Relaxed surfaces of CsGe2Br5 (P1)

Miller indices refer to the conventional cell with roughly a = 5.8 Å, b = 5.8 Å, c = 8.9 Å, alpha = 111.8°, beta = 91.8°, gamma = 89.4°. A slab's termination, or an adsorbate's site, needn't be the most stable one. Unless it was free, the lattice is the bulk crystal's, which may come from another functional.

A (-111) slab (20 Br, 4 Cs and 8 Ge atoms), relaxed in r2SCAN with the first 14 atoms held:
32
Lattice="8.4608 0 0 1.3577 10.3579 0 0 0 30.6882" pbc="T T F"
Br 5.673 7.863 12.744
Br 1.964 0.536 12.84
Br 7.367 4.591 12.831
Br 3.604 4.748 12.897
Cs 1.126 7.843 12.914
Ge 4.898 10.135 14.595
Ge 1.138 3.172 14.826
Br 3.341 8.744 15.862
Br 3.111 2.091 16.149
Br 1.417 5.364 16.062
Br 7.809 2.248 16.215
Cs 5.331 5.344 16.232
Br 7.527 8.394 16.159
Ge 9.103 7.636 17.913
Ge 1.397 8.24 8.191
Br 0.272 0.202 9.11
Br 7.903 7.532 9.517
Br 5.964 3.03 9.613
Br 3.157 7.21 9.613
Cs 5.381 10.241 9.9
Ge 7.746 2.367 11.172
Ge 5.374 5.669 11.483
Br 6.407 0.855 12.539
Ge 5.317 0.52 18.279
Br 7.56 6.199 19.144
Cs 1.125 2.781 19.363
Br 5.718 2.882 19.442
Br 3.326 5.788 19.464
Br 8.655 9.835 19.524
Br 4.904 10.058 19.654
Ge 4.797 4.748 21.129
Br 3.158 3.433 22.307

A (-111) slab (20 Br, 4 Cs and 8 Ge atoms), relaxed in r2SCAN with the first 10 atoms held:
32
Lattice="8.4608 0 0 1.3577 10.3579 0 0 0 29.7259" pbc="T T F"
Ge 7.796 2.277 13.262
Ge 5.393 5.671 13.494
Br 6.239 0.886 14.53
Br 5.673 7.863 14.73
Br 1.964 0.536 14.826
Br 7.367 4.591 14.817
Br 3.604 4.748 14.882
Cs 1.126 7.843 14.9
Ge 4.898 10.135 16.581
Ge 1.138 3.172 16.812
Br 1.546 5.421 8.324
Ge 3.371 4.803 9.776
Ge 1.179 8.218 10.078
Br 2.166 3.296 11.229
Br 3.101 7.021 11.368
Br 7.776 7.353 11.388
Br 1.57 10.3 11.431
Br 6.215 3.023 11.538
Cs 4.01 0.044 11.821
Br 3.355 8.712 17.831
Br 3.071 2.045 18.116
Br 7.744 2.157 18.068
Br 1.405 5.249 18.205
Cs 5.443 5.337 18.195
Br 7.585 8.437 18.203
Ge 9.037 7.881 20.125
Ge 5.025 0.756 20.323
Cs 0.792 2.855 21.24
Br 5.418 3.018 21.284
Br 7.505 6.332 21.256
Br 8.424 9.994 21.611
Br 3.24 0.087 21.835

A (100) slab (15 Br, 3 Cs and 6 Ge atoms), relaxed in r2SCAN with the first 8 atoms held:
24
Lattice="5.9109 0 0 -2.3887 8.2919 0 0 0 31.5332" pbc="T T F"
Cs 2.89 0.177 14.123
Br 0.042 2.684 14.381
Br 3.351 6 14.558
Ge 0.145 2.946 16.811
Br 2.748 3.024 16.978
Ge 3.159 5.814 16.985
Br 0.733 6.278 17.168
Br 0.111 0.486 17.41
Br -0.049 2.19 8.461
Br 3.219 5.677 8.698
Cs 0.406 8.119 8.719
Ge 0.039 2.528 10.925
Br 2.666 2.635 11.096
Ge 3.074 5.421 11.168
Br 0.63 5.79 11.397
Br 0.007 0.072 11.506
Cs 2.956 0.59 20.226
Br 0.107 3.189 20.151
Br 3.367 6.299 20.314
Ge 0.199 3.265 22.618
Br 2.826 3.394 22.801
Ge 3.195 6.107 22.764
Br 0.213 0.822 23.015
Br 0.795 6.549 23.002

A (101) slab (15 Br, 3 Cs and 6 Ge atoms), relaxed in r2SCAN with the first 11 atoms held:
24
Lattice="5.9109 0 0 -2.2808 10.5241 0 0 0 30.7893" pbc="T T F"
Br 0.042 3.937 12.864
Br 0.733 8.477 13.14
Ge 3.159 7.991 13.25
Cs 2.89 1.722 14.064
Ge 0.145 5.524 14.724
Br 2.748 5.683 14.818
Br 3.459 10.451 15.815
Br 0.111 3.83 16.606
Br 0.15 7.613 17.539
Br 3.121 1.628 17.815
Ge 5.548 1.142 17.925
Br 5.895 0.04 8.189
Cs 0.588 8.893 9.634
Ge 0.127 1.777 9.971
Br 2.608 1.975 10.088
Br 3.348 6.814 11.115
Br 5.863 0.169 11.936
Cs 3.065 5.426 18.728
Ge 0.279 9.185 19.386
Br 2.855 9.368 19.465
Br 0.116 3.772 20.382
Br 0.277 7.535 21.373
Ge -0.118 5.111 22.411
Br 3.373 5.191 22.477

A (11-1) slab (15 Br, 3 Cs and 6 Ge atoms), relaxed in r2SCAN with the first 10 atoms held:
24
Lattice="8.3086 0 0 -2.0681 8.3776 0 0 0 29.3402" pbc="T T F"
Br 0.212 6.296 12.368
Ge 4.173 3.379 12.795
Cs -0.015 0.645 13.696
Br 4.289 0.609 14.022
Ge 1.888 6.48 14.14
Br 1.892 3.351 15.476
Br 6.495 3.458 15.502
Br 0.192 6.726 16.11
Br 4.392 6.962 16.545
Ge 0.045 4.045 16.973
Br 4.051 5.728 8.251
Br 6.224 8.368 9.73
Ge 5.897 5.92 9.829
Cs 2.048 8.313 9.905
Br 6.019 2.696 11.32
Br 2.308 2.812 11.33
Br 4.386 6.078 11.983
Cs 4.234 1.445 17.745
Br 0.219 1.206 18.236
Ge 6.049 7.122 18.326
Br 2.336 4.217 19.609
Br 5.993 3.986 19.879
Br 4.302 7.398 20.268
Ge 4.095 4.906 21.123
